Relaxed point defects in CaGeO3 (P-1)

Each is one defect in a periodic cell, named by the atoms that it adds and removes. Nearby atoms may have rearranged, and its site needn't be the most stable one. Unless it was free, the lattice is the bulk crystal's, which may come from another functional.

Si in place of one Ge atom (Ca12Ge11O36Si, charge +2), loosely relaxed in r2SCAN:
60
Lattice="-0.6612 5.6503 7.8797 6.6545 -1.8934 7.8672 7.2855 7.5425 -0.0241" pbc="T T T"
O 5.027 5.699 0.844
O 7.635 7.707 1.177
Si 1.856 0.572 1.558
O 2.95 4.295 1.843
Ca 5.276 3.825 2.434
O 2.357 1.916 2.564
O 1.589 0.871 3.362
O 5.508 1.778 3.619
O 5.481 5.879 3.773
O 1.135 3.816 4.208
Ge 5.157 2.142 5.271
O 4.511 3.791 5.292
Ge 5.116 5.457 5.41
Ge 4.967 9.505 5.467
Ca 1.396 5.575 5.572
Ca 8.642 9.488 5.554
Ca 8.627 5.529 5.676
O 3.701 1.35 5.969
O 10.899 6.085 5.972
O 3.619 6.117 6.204
O 6.562 1.937 6.318
O 6.436 9.087 6.325
O 6.464 5.631 6.523
O 8.88 7.542 6.946
Ge 10.629 7.508 7.044
O 1.507 3.71 7.156
O 8.872 3.787 7.259
Ge 3.396 7.417 7.413
Ca 6.541 0.05 7.633
Ca 6.423 11.327 7.73
Ca 6.547 3.696 7.909
O 1.669 7.07 7.924
Ca 6.804 7.489 8.025
O 11.669 7.496 8.443
O 4.382 3.598 8.511
Ge 2.647 3.654 8.477
Ge 9.944 3.843 8.638
O 4.527 7.464 8.713
O 6.781 1.692 9.314
O 6.71 9.696 9.339
O 2.361 5.104 9.535
O 6.814 5.235 9.556
O 9.593 9.818 9.555
O 9.671 5.233 9.751
O 8.192 7.525 10.003
Ca 11.805 9.265 10.13
Ca 12.017 5.703 10.171
Ca 4.64 5.532 10.255
Ge 8.081 9.268 10.328
Ge 8.124 1.719 10.407
Ge 8.154 5.822 10.517
O 4.529 3.595 11.477
O 11.571 7.435 11.608
O 8.024 9.554 12.038
O 8.091 5.659 12.247
Ge 11.713 10.968 13.16
Ca 8.072 7.711 13.344
O 11.409 9.322 13.763
O 5.843 3.892 14.116
O 10.127 6.987 14.238

Si in place of one Ge atom (Ca12Ge11O36Si, charge -2), loosely relaxed in r2SCAN:
60
Lattice="-0.6612 5.6503 7.8797 6.6545 -1.8934 7.8672 7.2855 7.5425 -0.0241" pbc="T T T"
O 7.327 7.36 1.481
O 2.911 4.29 1.625
Ca 5.146 3.784 2.227
O 1.556 2.026 2.336
Ge 1.406 0.306 2.534
O 5.326 1.877 3.59
O 5.215 5.728 3.627
O 8.632 7.394 4.187
O 1.265 3.894 4.312
Ge 5.235 2.077 5.306
Ge 5.213 5.488 5.337
Ge 5.244 9.592 5.322
Ca 8.702 9.413 5.385
Ca 8.757 5.611 5.589
O 4.916 3.774 5.715
Ca 1.429 5.643 5.743
O 3.723 1.388 5.975
O 11.036 6.13 6.049
O 3.735 6.14 6.12
O 6.592 1.687 6.34
O 6.588 5.83 6.366
O 6.585 9.171 6.355
O 8.999 7.579 7.089
Ge 10.734 7.563 7.107
O 8.934 3.727 7.226
Ge 3.445 7.588 7.162
O 1.459 3.7 7.258
Ca 6.418 3.751 7.719
Ca 6.412 11.291 7.796
Ca 6.951 7.455 8.113
Ca 6.942 0.1 8.153
Si 9.886 3.734 8.532
O 11.505 3.737 8.489
O 4.508 7.58 8.535
O 11.774 7.599 8.501
O 4.235 3.728 8.613
Ge 2.487 3.742 8.665
O 6.618 2.109 9.342
O 6.632 5.415 9.309
O 6.68 9.611 9.384
O 9.555 5.091 9.455
O 2.241 5.237 9.642
O 9.521 9.911 9.786
Ca 4.532 5.669 10.124
Ca 11.771 5.667 10.064
O 8.242 7.396 10.134
Ca 4.534 1.889 10.182
Ge 7.96 5.015 10.446
Ge 8.022 9.089 10.424
Ge 7.958 2.481 10.468
O 4.716 3.858 11.55
O 11.955 7.476 11.471
O 7.975 5.496 12.139
O 7.872 9.458 12.13
Ge 4.622 3.609 13.257
Ca 8.073 7.462 13.305
O 11.665 9.42 13.556
O 10.369 7.056 13.873
O 5.921 3.996 14.359
O 8.361 5.686 15.037

Si in place of one Ge atom (Ca12Ge11O36Si, charge +1, atomic moments summing to 0.8 μB), loosely relaxed in r2SCAN:
60
Lattice="-0.6612 5.6503 7.8797 6.6545 -1.8934 7.8672 7.2855 7.5425 -0.0241" pbc="T T T"
O 4.994 5.632 0.909
O 7.48 7.599 1.428
O 2.964 4.147 1.894
Ca 5.256 3.658 2.382
Si 1.453 0.187 2.451
Ge 1.463 3.476 2.602
O 1.9 1.739 2.754
O 5.677 6.164 3.829
O 8.394 7.167 3.925
O 1.158 3.893 4.251
O 4.734 3.847 4.836
Ge 5.185 2.134 5.217
Ge 5.162 9.629 5.337
Ge 5.198 5.48 5.385
Ca 8.638 9.43 5.407
Ca 8.704 5.549 5.575
Ca 1.388 5.667 5.603
O 3.671 1.505 5.95
O 10.977 6.206 5.878
O 3.692 6.066 6.14
O 6.537 9.179 6.325
O 6.481 1.957 6.379
O 6.532 5.572 6.5
O 8.938 7.565 6.952
Ge 10.683 7.595 6.987
O 1.448 3.753 7.19
Ge 3.417 7.533 7.186
O 8.873 3.733 7.312
O 1.672 7.559 7.255
Ca 6.767 0.033 7.815
Ca 6.414 11.319 7.783
Ca 6.545 3.713 7.943
Ca 6.857 7.508 7.977
O 11.726 7.577 8.384
O 4.266 3.778 8.488
O 4.502 7.536 8.546
Ge 2.515 3.763 8.562
Ge 9.901 3.717 8.72
O 6.795 1.822 9.349
O 6.745 5.412 9.431
O 6.716 9.613 9.388
O 2.152 5.16 9.678
O 9.577 9.906 9.65
O 9.602 5.093 9.842
O 8.404 7.509 9.909
Ca 4.557 1.855 10.084
Ca 4.545 5.571 10.128
Ca 11.889 5.811 10.066
Ge 8.101 9.197 10.379
Ge 8.087 5.846 10.467
O 4.657 3.689 11.465
O 4.869 7.29 11.478
O 11.918 7.601 11.478
O 8.01 9.374 12.101
O 7.974 5.679 12.176
Ge 11.817 11.072 13.151
Ca 8.069 7.561 13.522
O 11.5 9.41 13.721
O 10.339 6.983 13.882
O 5.87 3.961 14.222

Si in place of one Ge atom (Ca12Ge11O36Si, charge -1, atomic moments summing to 0.6 μB), loosely relaxed in r2SCAN:
60
Lattice="-0.6612 5.6503 7.8797 6.6545 -1.8934 7.8672 7.2855 7.5425 -0.0241" pbc="T T T"
O 7.361 7.411 1.476
O 2.953 4.26 1.611
O 1.663 2.065 2.218
Ca 5.149 3.761 2.226
Ge 1.423 0.338 2.539
O 5.327 1.872 3.609
O 5.278 5.672 3.627
O 8.6 7.509 4.202
O 1.232 3.732 4.348
Ge 5.228 2.064 5.329
Ge 5.196 5.449 5.337
Ge 5.219 9.589 5.328
Ca 1.395 5.645 5.565
Ca 8.726 5.636 5.564
Ca 8.715 9.412 5.582
O 4.908 3.75 5.765
O 3.732 1.358 6.019
O 10.999 6.109 6.024
O 3.697 6.108 6.071
O 6.595 1.692 6.354
O 6.568 5.823 6.364
O 6.556 9.199 6.383
O 8.981 7.529 7.115
Ge 10.722 7.513 7.119
Ge 3.419 7.525 7.153
O 1.448 3.749 7.276
O 8.917 3.775 7.283
Ca 6.442 3.749 7.788
Ca 6.384 11.318 7.782
Ca 6.871 0.04 8.027
Ca 6.856 7.503 7.986
O 11.492 3.785 8.528
O 4.488 7.531 8.526
O 11.755 7.532 8.515
Si 9.87 3.746 8.59
O 4.246 3.766 8.628
Ge 2.5 3.795 8.661
O 6.605 2.013 9.299
O 6.677 5.492 9.318
O 6.683 9.569 9.373
O 9.574 5.088 9.549
O 2.25 5.261 9.69
O 9.517 9.939 9.764
O 8.382 7.455 10.004
Ca 11.827 5.634 10.107
Ca 4.533 1.872 10.164
Ca 4.55 5.656 10.158
Ge 8.018 1.991 10.431
Ge 8.076 5.692 10.376
Ge 8.037 9.148 10.409
O 4.666 3.814 11.526
O 11.944 7.472 11.478
O 7.996 5.642 12.107
O 7.906 9.403 12.124
Ge 11.86 11.114 13.205
Ca 8.1 7.538 13.503
O 11.593 9.4 13.585
O 10.37 7.016 13.895
O 5.901 3.968 14.298
O 8.334 5.63 15.012

Si in place of one Ge atom (Ca30Ge29O90Si), loosely relaxed in r2SCAN:
150
Lattice="-0.631 -9.4359 7.8913 -7.9618 5.6509 7.898 -13.9551 1.8939 -7.8489" pbc="T T T"
O -13.762 1.724 -6.314
O -11.106 1.473 -6.037
Si -12.495 2.121 -5.38
O -15.894 3.752 -4.236
O -12.604 1.847 -3.809
O -12.685 -1.856 -3.586
Ge -16.042 -0.19 -2.482
Ge -8.742 -0.185 -2.502
Ge -16.025 3.954 -2.521
Ca -12.503 -3.771 -2.264
Ca -12.539 0.048 -2.33
Ca -5.225 -0.002 -2.269
O -9.021 -1.897 -2.12
O -10.253 0.452 -1.772
O -17.526 3.252 -1.842
O -14.653 -3.98 -1.463
O -14.678 0.197 -1.452
O -7.384 0.19 -1.458
O -14.669 3.568 -1.485
O -12.266 1.913 -0.754
Ge -17.815 1.89 -0.688
Ge -10.522 1.888 -0.717
O -12.44 -1.913 -0.642
O -19.765 5.652 -0.604
Ca -14.795 -1.893 -0.086
Ca -7.5 -1.889 -0.099
Ca -14.392 1.891 0.141
Ca -7.096 1.892 0.132
Ca -14.376 -5.665 0.153
O -9.446 -5.621 0.687
Ge -11.386 -1.895 0.74
Ge -4.075 -1.875 0.743
O -16.757 1.924 0.694
O -9.47 1.916 0.67
O -16.941 -1.914 0.78
O -9.642 -1.916 0.759
O -2.331 -1.903 0.752
Ge -18.741 5.696 0.802
O -16.996 5.685 0.795
O -14.515 -3.6 1.526
O -7.224 -3.569 1.516
O -14.521 -0.191 1.5
O -7.208 -0.187 1.489
O -14.557 3.976 1.529
O -11.656 -0.462 1.802
O -18.957 -0.445 1.822
O -4.334 -0.435 1.795
O -11.668 -3.287 1.874
O -4.369 -3.244 1.892
O -19.004 4.311 1.933
O -11.697 4.292 1.902
O -5.575 1.904 2.149
O -12.894 -5.712 2.22
O -20.178 1.904 2.186
O -12.88 1.896 2.159
Ca -16.678 -3.765 2.333
Ca -9.373 -3.756 2.321
Ca -16.673 0.005 2.317
Ca -9.371 0.001 2.298
Ca -2.016 -0.006 2.29
Ca -16.716 3.792 2.324
Ca -9.404 3.781 2.312
Ge -13.162 0.182 2.541
Ge -5.848 0.192 2.532
Ge -13.163 -3.988 2.566
Ge -5.874 -3.951 2.561
Ge -20.506 3.597 2.597
Ge -13.203 3.59 2.571
O -9.218 -5.679 3.644
O -9.23 1.856 3.642
O -16.577 -1.831 3.702
O -9.281 -1.828 3.686
O -1.977 -1.839 3.665
O -16.534 1.861 3.65
O -16.599 5.72 3.695
O -5.953 -7.607 4.237
O -13.267 -0.063 4.244
O -5.963 -0.056 4.234
O -13.289 -3.755 4.277
O -6.01 -3.748 4.277
O -20.568 -0.055 4.268
O -13.337 3.794 4.287
Ge -2.048 -5.489 5.342
Ge -9.352 -5.48 5.36
Ge -16.686 -2.08 5.404
Ge -9.385 -2.077 5.388
Ge -16.664 2.063 5.366
Ge -9.36 2.061 5.359
Ca -13.155 -5.701 5.561
Ca -5.844 -5.674 5.603
Ca -20.474 -1.889 5.648
Ca -13.174 -1.903 5.626
Ca -5.873 -1.892 5.613
Ca -13.16 1.87 5.614
Ca -5.859 1.879 5.605
O -16.972 -3.79 5.791
O -9.67 -3.788 5.768
O -2.365 -3.795 5.753
O -9.681 3.752 5.771
O -10.861 -6.184 6.02
O -3.553 -6.19 6.014
O -18.171 1.362 6.037
O -10.869 1.357 6.023
O -18.192 -1.441 6.146
O -10.893 -1.446 6.131
O -3.59 -1.448 6.115
O -8.001 -5.865 6.403
O -15.328 -1.703 6.446
O -8.027 -1.702 6.43
O -15.316 1.678 6.414
O -8.01 1.683 6.405
Ge -3.841 -7.552 7.172
O -5.585 -7.524 7.163
O -13.099 -3.825 7.246
O -5.787 -3.813 7.24
O -20.197 0.025 7.201
Ge -18.454 0.002 7.194
O -12.904 0.018 7.169
Ge -11.16 -0.005 7.18
O -5.602 0.021 7.155
O -13.094 3.736 7.257
Ca -15.466 -3.776 7.809
Ca -8.154 -3.783 7.786
Ca -8.154 3.776 7.804
Ca -15.041 -0.002 8.035
Ca -7.742 0 8.016
O -2.776 -7.528 8.55
Ge -12.042 -3.788 8.628
O -10.298 -3.808 8.644
Ge -4.731 -3.781 8.623
O -10.106 0.025 8.564
O -7.878 -5.461 9.406
O -15.18 -2.076 9.398
O -7.867 -2.08 9.374
O -7.898 2.078 9.395
O -12.314 -2.346 9.679
O -5.017 -5.141 9.782
O -13.521 0.005 10.052
Ca -17.342 -1.876 10.216
Ca -10.027 -1.896 10.183
Ca -10.044 1.883 10.198
Ge -13.814 -1.707 10.432
Ge -6.508 -1.701 10.415
Ge -6.526 -5.841 10.45
O -9.879 -0.044 11.524
O -9.922 -3.724 11.575
O -6.662 -5.635 12.166
Ge -10.03 -3.976 13.277
O -11.535 -3.341 14.019
O -8.673 -3.598 14.324
